Relaxed structures from a DFT study of CH3CH(CH3)NC(CH3)N adsorbed on Cu(111)

They can include metastable forms and reference structures, such as a clean host or a free molecule. Learned potentials proposed many of the starting structures, and made any amorphous part.

A slab (C5Cu64H10N2), relaxed in rev-vdW-DF2 with the first 32 atoms held:
81
Lattice="10.2041 0 0 -5.102 8.837 0 0 0 25" pbc="T T F"
Cu 1.276 0.736 6
Cu 3.826 0.736 6
Cu 6.378 0.736 6
Cu 8.929 0.736 6
Cu 0 2.946 6
Cu 2.551 2.946 6
Cu 5.102 2.946 6
Cu 7.653 2.946 6
Cu -1.276 5.155 6
Cu 1.275 5.155 6
Cu 3.826 5.155 6
Cu 6.378 5.155 6
Cu -2.551 7.364 6
Cu 0 7.364 6
Cu 2.551 7.364 6
Cu 5.102 7.364 6
Cu 0 0 8.083
Cu 2.551 0 8.083
Cu 5.102 0 8.083
Cu 7.653 0 8.083
Cu -1.276 2.209 8.083
Cu 1.275 2.209 8.083
Cu 3.826 2.209 8.083
Cu 6.378 2.209 8.083
Cu -2.551 4.418 8.083
Cu 0 4.418 8.083
Cu 2.551 4.418 8.083
Cu 5.102 4.418 8.083
Cu -3.827 6.628 8.083
Cu -1.276 6.628 8.083
Cu 1.276 6.628 8.083
Cu 3.826 6.628 8.083
Cu -0.033 1.478 10.144
Cu 2.528 1.491 10.14
Cu 5.08 1.489 10.143
Cu 7.64 1.476 10.15
Cu 1.253 3.703 10.138
Cu 3.801 3.714 10.127
Cu 6.354 3.697 10.138
Cu 2.528 5.919 10.132
Cu 5.073 5.92 10.134
Cu -3.851 8.107 10.14
Cu -1.301 8.112 10.146
Cu 1.25 8.108 10.142
Cu -1.301 3.708 10.162
Cu -2.546 5.885 10.197
Cu -0.051 5.889 10.198
Cu 3.798 8.157 10.201
Cu 0.066 2.993 12.146
Cu 1.281 0.732 12.179
Cu 6.307 0.727 12.185
Cu 3.794 0.757 12.215
Cu 2.548 2.971 12.185
Cu 5.038 2.972 12.189
Cu 7.519 2.976 12.16
Cu 1.289 5.2 12.19
Cu 3.796 5.187 12.211
Cu 6.303 5.195 12.19
Cu -2.582 7.387 12.204
Cu -0.034 7.389 12.202
Cu 2.52 7.39 12.209
Cu 5.069 7.391 12.212
Cu 8.89 0.72 12.424
Cu -1.3 5.185 12.467
N -1.295 2.406 13.403
N -1.304 4.505 14.387
C -1.319 3.184 14.515
H -2.608 6.899 14.692
H -0.031 6.922 14.691
H 0.865 5.637 15.538
C -1.305 5.387 15.56
H 6.726 5.613 15.564
C -2.574 6.24 15.579
C -0.046 6.254 15.571
H 8.794 1.395 15.681
C -1.36 2.476 15.851
H -0.459 2.7 16.442
H 7.968 2.786 16.441
H -1.297 4.772 16.476
H -2.599 6.879 16.475
H -0.017 6.883 16.473

A slab (C5Cu64H10N2), relaxed in rev-vdW-DF2 with the first 32 atoms held:
81
Lattice="10.2041 0 0 -5.102 8.837 0 0 0 25" pbc="T T F"
Cu 1.276 0.736 6
Cu 3.826 0.736 6
Cu 6.378 0.736 6
Cu 8.929 0.736 6
Cu 0 2.946 6
Cu 2.551 2.946 6
Cu 5.102 2.946 6
Cu 7.653 2.946 6
Cu -1.276 5.155 6
Cu 1.275 5.155 6
Cu 3.826 5.155 6
Cu 6.378 5.155 6
Cu -2.551 7.364 6
Cu 0 7.364 6
Cu 2.551 7.364 6
Cu 5.102 7.364 6
Cu 0 0 8.083
Cu 2.551 0 8.083
Cu 5.102 0 8.083
Cu 7.653 0 8.083
Cu -1.276 2.209 8.083
Cu 1.275 2.209 8.083
Cu 3.826 2.209 8.083
Cu 6.378 2.209 8.083
Cu -2.551 4.418 8.083
Cu 0 4.418 8.083
Cu 2.551 4.418 8.083
Cu 5.102 4.418 8.083
Cu -3.827 6.628 8.083
Cu -1.276 6.628 8.083
Cu 1.276 6.628 8.083
Cu 3.826 6.628 8.083
Cu -0.033 1.479 10.144
Cu 2.527 1.491 10.14
Cu 5.08 1.489 10.143
Cu 7.64 1.475 10.149
Cu 1.253 3.703 10.138
Cu 3.801 3.713 10.127
Cu 6.354 3.697 10.139
Cu 2.529 5.919 10.132
Cu 5.074 5.92 10.134
Cu -3.851 8.107 10.14
Cu -1.301 8.112 10.146
Cu 1.25 8.107 10.142
Cu -1.301 3.708 10.162
Cu -2.545 5.885 10.197
Cu -0.05 5.889 10.198
Cu 3.798 8.156 10.201
Cu 0.065 2.996 12.147
Cu 1.28 0.732 12.179
Cu 6.306 0.726 12.185
Cu 3.793 0.757 12.215
Cu 2.547 2.971 12.185
Cu 5.037 2.972 12.19
Cu 7.518 2.972 12.159
Cu 1.29 5.2 12.191
Cu 3.796 5.186 12.211
Cu 6.304 5.195 12.19
Cu -2.583 7.387 12.203
Cu -0.035 7.39 12.202
Cu 2.519 7.388 12.209
Cu 5.069 7.392 12.212
Cu 8.886 0.719 12.423
Cu -1.295 5.186 12.467
N -1.29 2.404 13.403
N -1.308 4.504 14.385
C -1.362 3.183 14.511
H -2.831 6.75 14.742
H -0.271 7.041 14.653
H 0.781 5.841 15.446
C -0.182 6.367 15.525
C -1.35 5.382 15.56
C -2.695 6.109 15.632
H 8.563 1.407 15.666
H 6.671 5.396 15.66
C 8.703 2.479 15.842
H 7.848 2.866 16.416
H -0.175 6.991 16.431
H -0.595 2.618 16.453
H -1.24 4.771 16.472
H -2.745 6.751 16.524

A slab (C5Cu64H10N2), relaxed in rev-vdW-DF2 with the first 32 atoms held:
81
Lattice="10.2041 0 0 -5.102 8.837 0 0 0 25" pbc="T T F"
Cu 1.276 0.736 6
Cu 3.826 0.736 6
Cu 6.378 0.736 6
Cu 8.929 0.736 6
Cu 0 2.946 6
Cu 2.551 2.946 6
Cu 5.102 2.946 6
Cu 7.653 2.946 6
Cu -1.276 5.155 6
Cu 1.275 5.155 6
Cu 3.826 5.155 6
Cu 6.378 5.155 6
Cu -2.551 7.364 6
Cu 0 7.364 6
Cu 2.551 7.364 6
Cu 5.102 7.364 6
Cu 0 0 8.083
Cu 2.551 0 8.083
Cu 5.102 0 8.083
Cu 7.653 0 8.083
Cu -1.276 2.209 8.083
Cu 1.275 2.209 8.083
Cu 3.826 2.209 8.083
Cu 6.378 2.209 8.083
Cu -2.551 4.418 8.083
Cu 0 4.418 8.083
Cu 2.551 4.418 8.083
Cu 5.102 4.418 8.083
Cu -3.827 6.628 8.083
Cu -1.276 6.628 8.083
Cu 1.276 6.628 8.083
Cu 3.826 6.628 8.083
Cu -0.026 1.484 10.146
Cu 2.525 1.479 10.143
Cu 7.628 1.479 10.139
Cu -1.3 3.7 10.14
Cu 1.253 3.698 10.142
Cu 3.813 3.684 10.148
Cu 6.344 3.688 10.145
Cu -2.573 5.912 10.138
Cu -0.026 5.922 10.127
Cu 2.528 5.905 10.139
Cu -1.298 8.127 10.132
Cu 1.247 8.129 10.134
Cu 5.073 1.528 10.201
Cu 5.077 5.917 10.162
Cu -3.877 8.098 10.198
Cu 3.832 8.094 10.197
Cu 6.443 5.207 12.148
Cu 1.24 0.761 12.202
Cu 3.793 0.759 12.21
Cu 6.345 0.763 12.212
Cu 8.895 0.759 12.202
Cu 2.479 2.934 12.185
Cu 7.657 2.941 12.179
Cu -0.034 2.966 12.214
Cu -1.28 5.18 12.185
Cu 1.211 5.18 12.19
Cu 3.692 5.178 12.158
Cu -2.537 7.41 12.193
Cu -0.03 7.395 12.211
Cu 2.478 7.403 12.19
Cu 5.058 2.925 12.421
Cu 5.081 7.394 12.47
N 5.093 4.608 13.402
N 5.051 6.707 14.386
C 4.993 5.385 14.509
H 0.791 0.479 14.645
H 3.365 8.824 14.774
H -3.156 8.2 15.42
C -4.156 8.65 15.513
C 4.961 7.578 15.564
H 4.665 3.611 15.653
H 2.785 7.421 15.703
C 3.565 8.197 15.661
C 4.822 4.68 15.834
H 0.918 0.434 16.421
H 3.969 5.081 16.4
H 5.724 4.799 16.456
H 5.136 6.975 16.472
H 3.48 8.833 16.555

A slab (C5Cu64H10N2), relaxed in rev-vdW-DF2 with the first 32 atoms held:
81
Lattice="10.2041 0 0 -5.102 8.837 0 0 0 25" pbc="T T F"
Cu 1.276 0.736 6
Cu 3.826 0.736 6
Cu 6.378 0.736 6
Cu 8.929 0.736 6
Cu 0 2.946 6
Cu 2.551 2.946 6
Cu 5.102 2.946 6
Cu 7.653 2.946 6
Cu -1.276 5.155 6
Cu 1.275 5.155 6
Cu 3.826 5.155 6
Cu 6.378 5.155 6
Cu -2.551 7.364 6
Cu 0 7.364 6
Cu 2.551 7.364 6
Cu 5.102 7.364 6
Cu 0 0 8.083
Cu 2.551 0 8.083
Cu 5.102 0 8.083
Cu 7.653 0 8.083
Cu -1.276 2.209 8.083
Cu 1.275 2.209 8.083
Cu 3.826 2.209 8.083
Cu 6.378 2.209 8.083
Cu -2.551 4.418 8.083
Cu 0 4.418 8.083
Cu 2.551 4.418 8.083
Cu 5.102 4.418 8.083
Cu -3.827 6.628 8.083
Cu -1.276 6.628 8.083
Cu 1.276 6.628 8.083
Cu 3.826 6.628 8.083
Cu -0.024 1.489 10.146
Cu 2.529 1.494 10.14
Cu 5.067 1.483 10.131
Cu 7.617 1.481 10.128
Cu -1.299 3.695 10.144
Cu 1.251 3.697 10.147
Cu 6.355 3.693 10.134
Cu -0.017 5.907 10.14
Cu 5.072 5.903 10.128
Cu 1.239 8.11 10.136
Cu 3.802 8.117 10.131
Cu 3.805 3.725 10.193
Cu -2.576 5.92 10.172
Cu 2.557 5.894 10.193
Cu -3.838 8.109 10.177
Cu -1.341 8.095 10.196
Cu 1.246 0.793 12.186
Cu 3.786 0.76 12.192
Cu 6.337 0.753 12.203
Cu 8.881 0.776 12.186
Cu 5.064 2.908 12.193
Cu 7.633 2.942 12.188
Cu -0.031 2.966 12.22
Cu 2.516 2.975 12.212
Cu 6.367 5.095 12.153
Cu -1.278 5.152 12.187
Cu 1.249 5.169 12.216
Cu -0.034 7.375 12.198
Cu 2.47 7.41 12.192
Cu 5.014 7.45 12.161
Cu 3.764 5.153 12.457
Cu -2.572 7.385 12.471
N 5.233 5.994 13.445
N -3.145 7.065 14.394
C 5.889 6.452 14.538
H -0.462 7.666 14.608
H 2.935 0.757 14.776
H -0.823 6.103 15.389
C -0.944 7.192 15.484
C -2.419 7.582 15.56
C 2.508 0.262 15.666
H 1.445 0.54 15.723
H 4.234 5.799 15.721
C 5.228 6.229 15.879
H 5.129 7.17 16.441
H -0.408 7.533 16.383
H 5.819 5.531 16.493
H -2.832 7.122 16.473
H 3.024 0.654 16.556

A slab (C5Cu64H10N2), relaxed in rev-vdW-DF2 with the first 32 atoms held:
81
Lattice="10.2041 0 0 -5.102 8.837 0 0 0 25" pbc="T T F"
Cu 1.276 0.736 6
Cu 3.826 0.736 6
Cu 6.378 0.736 6
Cu 8.929 0.736 6
Cu 0 2.946 6
Cu 2.551 2.946 6
Cu 5.102 2.946 6
Cu 7.653 2.946 6
Cu -1.276 5.155 6
Cu 1.275 5.155 6
Cu 3.826 5.155 6
Cu 6.378 5.155 6
Cu -2.551 7.364 6
Cu 0 7.364 6
Cu 2.551 7.364 6
Cu 5.102 7.364 6
Cu 0 0 8.083
Cu 2.551 0 8.083
Cu 5.102 0 8.083
Cu 7.653 0 8.083
Cu -1.276 2.209 8.083
Cu 1.275 2.209 8.083
Cu 3.826 2.209 8.083
Cu 6.378 2.209 8.083
Cu -2.551 4.418 8.083
Cu 0 4.418 8.083
Cu 2.551 4.418 8.083
Cu 5.102 4.418 8.083
Cu -3.827 6.628 8.083
Cu -1.276 6.628 8.083
Cu 1.276 6.628 8.083
Cu 3.826 6.628 8.083
Cu 2.53 1.479 10.137
Cu 5.077 1.485 10.147
Cu 7.624 1.481 10.143
Cu 3.804 3.695 10.144
Cu 6.352 3.694 10.146
Cu -2.576 5.902 10.133
Cu -0.026 5.911 10.128
Cu 2.532 5.906 10.132
Cu 5.078 5.918 10.128
Cu -3.852 8.127 10.135
Cu 3.801 8.126 10.132
Cu -0.027 1.532 10.196
Cu -1.29 3.684 10.176
Cu 1.236 3.691 10.173
Cu -1.275 8.092 10.193
Cu 1.228 8.098 10.192
Cu 1.321 5.205 12.15
Cu 3.803 0.75 12.214
Cu 1.251 0.76 12.196
Cu 6.336 0.753 12.213
Cu 8.89 0.757 12.194
Cu 2.548 2.949 12.183
Cu 7.584 2.942 12.19
Cu 5.066 2.961 12.219
Cu -1.394 5.174 12.164
Cu 3.819 5.174 12.188
Cu 6.32 5.174 12.187
Cu -2.629 7.41 12.193
Cu 2.566 7.415 12.193
Cu 5.07 7.39 12.203
Cu -0.04 2.951 12.471
Cu -0.017 7.419 12.458
N -0.049 5.726 13.445
N -0.004 3.608 14.392
C 0.056 4.928 14.535
H 9.304 1.015 14.629
H 1.639 1.438 14.735
H 8.189 2.142 15.445
C 9.181 1.67 15.511
C 1.47 2.069 15.626
C 0.087 2.719 15.556
H 2.268 2.827 15.654
H 0.379 6.685 15.707
C 0.237 5.611 15.871
H 9.214 1.034 16.408
H 1.105 5.21 16.416
H 1.557 1.429 16.517
H -0.061 3.314 16.474
H -0.653 5.469 16.505
